Relaxed structures: Fm-3m Au(100) on Fm-3m BaO(100)

9 cells of Au(100) on 5 of BaO(100), with [01-1] along [01-3]; the film is strained by +0.0% and +0.0% in the plane and +0.0% along its normal. The learned potential PET-MAD placed the film on the substrate, for up to three pairs of terminations. DFT then relaxed up to 6 Å on each side of the interface, with the rest of the substrate held and the rest of the film rigid, and the same atoms of each slab alone.

The interface (Au54Ba35O35), relaxed in r2SCAN+rVV10:
124
Lattice="3.9007 7.8013 0 -7.8013 3.9007 0 0 0 43.2" pbc="T T F"
Ba -3.901 3.9 6.657
Ba 0 3.9 6.657
Ba -3.901 7.8 6.657
Ba -0.001 7.8 6.657
Ba 3.9 7.8 6.657
O -1.955 1.942 6.795
O -5.856 5.843 6.795
O -1.955 5.843 6.795
O 1.946 5.843 6.795
O -1.955 9.743 6.795
O -0.007 0.004 9.328
O -3.908 3.905 9.328
O -0.007 3.905 9.328
O -3.908 7.806 9.328
O -0.007 7.806 9.328
Ba -1.947 1.954 9.387
Ba -5.848 5.855 9.387
Ba -1.947 5.855 9.387
Ba 1.953 5.855 9.387
Ba -1.947 9.755 9.387
Ba 0 0 12.167
O -1.95 1.95 12.167
Ba -3.901 3.901 12.167
Ba 0 3.901 12.167
O -5.851 5.851 12.167
O -1.95 5.851 12.167
O 1.95 5.851 12.167
Ba -3.901 7.801 12.167
Ba 0 7.801 12.167
O -1.95 9.752 12.167
O 0 0 14.925
Ba -1.95 1.95 14.925
O -3.901 3.901 14.925
O 0 3.901 14.925
Ba -5.851 5.851 14.925
Ba -1.95 5.851 14.925
Ba 1.95 5.851 14.925
O -3.901 7.801 14.925
O 0 7.801 14.925
Ba -1.95 9.752 14.925
Ba 0 0 17.683
O -1.95 1.95 17.683
Ba -3.901 3.901 17.683
Ba 0 3.901 17.683
O -5.851 5.851 17.683
O -1.95 5.851 17.683
O 1.95 5.851 17.683
Ba -3.901 7.801 17.683
Ba 0 7.801 17.683
O -1.95 9.752 17.683
Ba -1.948 9.753 20.424
O -0.01 0.011 20.505
Ba -1.95 1.949 20.477
O -3.889 3.915 20.505
O 0.002 3.9 20.525
Ba -5.847 5.85 20.476
Ba -1.949 5.854 20.474
Ba 1.955 5.853 20.472
O -3.905 7.79 20.504
O 0.016 7.796 20.504
O -1.939 9.755 22.953
O -1.89 1.891 23.113
O -2.004 5.805 23.1
O -5.782 5.908 23.104
O 1.908 5.914 23.095
Ba -3.943 3.907 23.227
Ba 0.006 3.903 23.221
Ba -3.849 7.801 23.226
Ba 0.005 7.847 23.227
Ba -3.901 11.653 23.227
Au -1.379 1.383 26.072
Au -2.543 5.288 26.086
Au -5.266 6.446 26.082
Au 1.366 6.46 26.092
Au -3.933 2.622 26.282
Au -6.51 3.895 26.281
Au -1.303 7.845 26.281
Au -3.882 9.116 26.28
Au -0.003 3.921 26.358
Au 0.622 1.943 28.221
Au -1.981 3.289 28.221
Au 1.973 4.546 28.224
Au -4.529 4.609 28.194
Au -0.634 5.896 28.224
Au -3.283 7.129 28.194
Au 3.207 7.199 28.193
Au 0.686 8.444 28.193
Au -1.957 9.77 28.283
Au -0.005 3.919 30.247
Au -1.312 1.324 30.255
Au -3.901 2.621 30.251
Au -6.508 3.924 30.252
Au -2.599 5.226 30.254
Au -5.211 6.511 30.255
Au 1.304 6.514 30.254
Au -1.303 7.815 30.252
Au -3.91 9.117 30.252
Au 0.645 1.967 32.289
Au -1.956 3.267 32.289
Au -4.556 4.568 32.289
Au 1.945 4.568 32.289
Au -0.655 5.868 32.289
Au -3.256 7.168 32.289
Au 3.245 7.168 32.289
Au 0.645 8.468 32.289
Au -1.956 9.768 32.289
Au -1.312 1.307 34.356
Au -3.913 2.607 34.356
Au -6.513 3.907 34.356
Au -0.012 3.907 34.356
Au -2.613 5.207 34.356
Au -5.213 6.507 34.356
Au 1.288 6.507 34.356
Au -1.312 7.808 34.356
Au -3.913 9.108 34.356
Au 0.639 1.957 36.394
Au -1.961 3.257 36.394
Au -4.561 4.557 36.394
Au 1.94 4.557 36.394
Au -0.661 5.858 36.394
Au -3.261 7.158 36.394
Au 3.24 7.158 36.394
Au 0.639 8.458 36.394
Au -1.961 9.758 36.394

The strained slab of Fm-3m Au(100) alone (Au54), relaxed in r2SCAN+rVV10:
54
Lattice="3.9007 7.8013 0 -7.8013 3.9007 0 0 0 24" pbc="T T F"
Au -1.302 1.317 6.972
Au -3.902 2.618 6.972
Au -6.502 3.918 6.972
Au -0.001 3.917 6.972
Au -2.601 5.218 6.972
Au -5.202 6.519 6.972
Au 1.299 6.519 6.972
Au -1.301 7.819 6.972
Au -3.902 9.119 6.972
Au 0.648 1.968 8.962
Au -1.953 3.269 8.962
Au -4.553 4.569 8.962
Au 1.948 4.569 8.962
Au -0.652 5.869 8.962
Au -3.253 7.17 8.962
Au 3.248 7.169 8.962
Au 0.648 8.47 8.962
Au -1.952 9.77 8.962
Au -1.304 1.319 10.993
Au -3.904 2.62 10.993
Au -6.505 3.92 10.993
Au -0.004 3.92 10.993
Au -2.604 5.22 10.993
Au -5.204 6.521 10.993
Au 1.296 6.52 10.993
Au -1.304 7.821 10.993
Au -3.904 9.121 10.993
Au 0.644 1.97 13.032
Au -1.957 3.27 13.032
Au -4.557 4.57 13.032
Au 1.944 4.57 13.032
Au -0.657 5.871 13.032
Au -3.257 7.171 13.032
Au 3.244 7.171 13.032
Au 0.644 8.471 13.032
Au -1.957 9.771 13.032
Au -1.313 1.309 15.1
Au -3.914 2.61 15.1
Au -6.514 3.91 15.1
Au -0.013 3.91 15.1
Au -2.614 5.21 15.1
Au -5.214 6.51 15.1
Au 1.287 6.51 15.1
Au -1.313 7.81 15.1
Au -3.914 9.111 15.1
Au 0.638 1.96 17.137
Au -1.962 3.26 17.137
Au -4.562 4.56 17.137
Au 1.939 4.56 17.137
Au -0.662 5.86 17.137
Au -3.262 7.161 17.137
Au 3.239 7.161 17.137
Au 0.638 8.461 17.137
Au -1.962 9.761 17.137
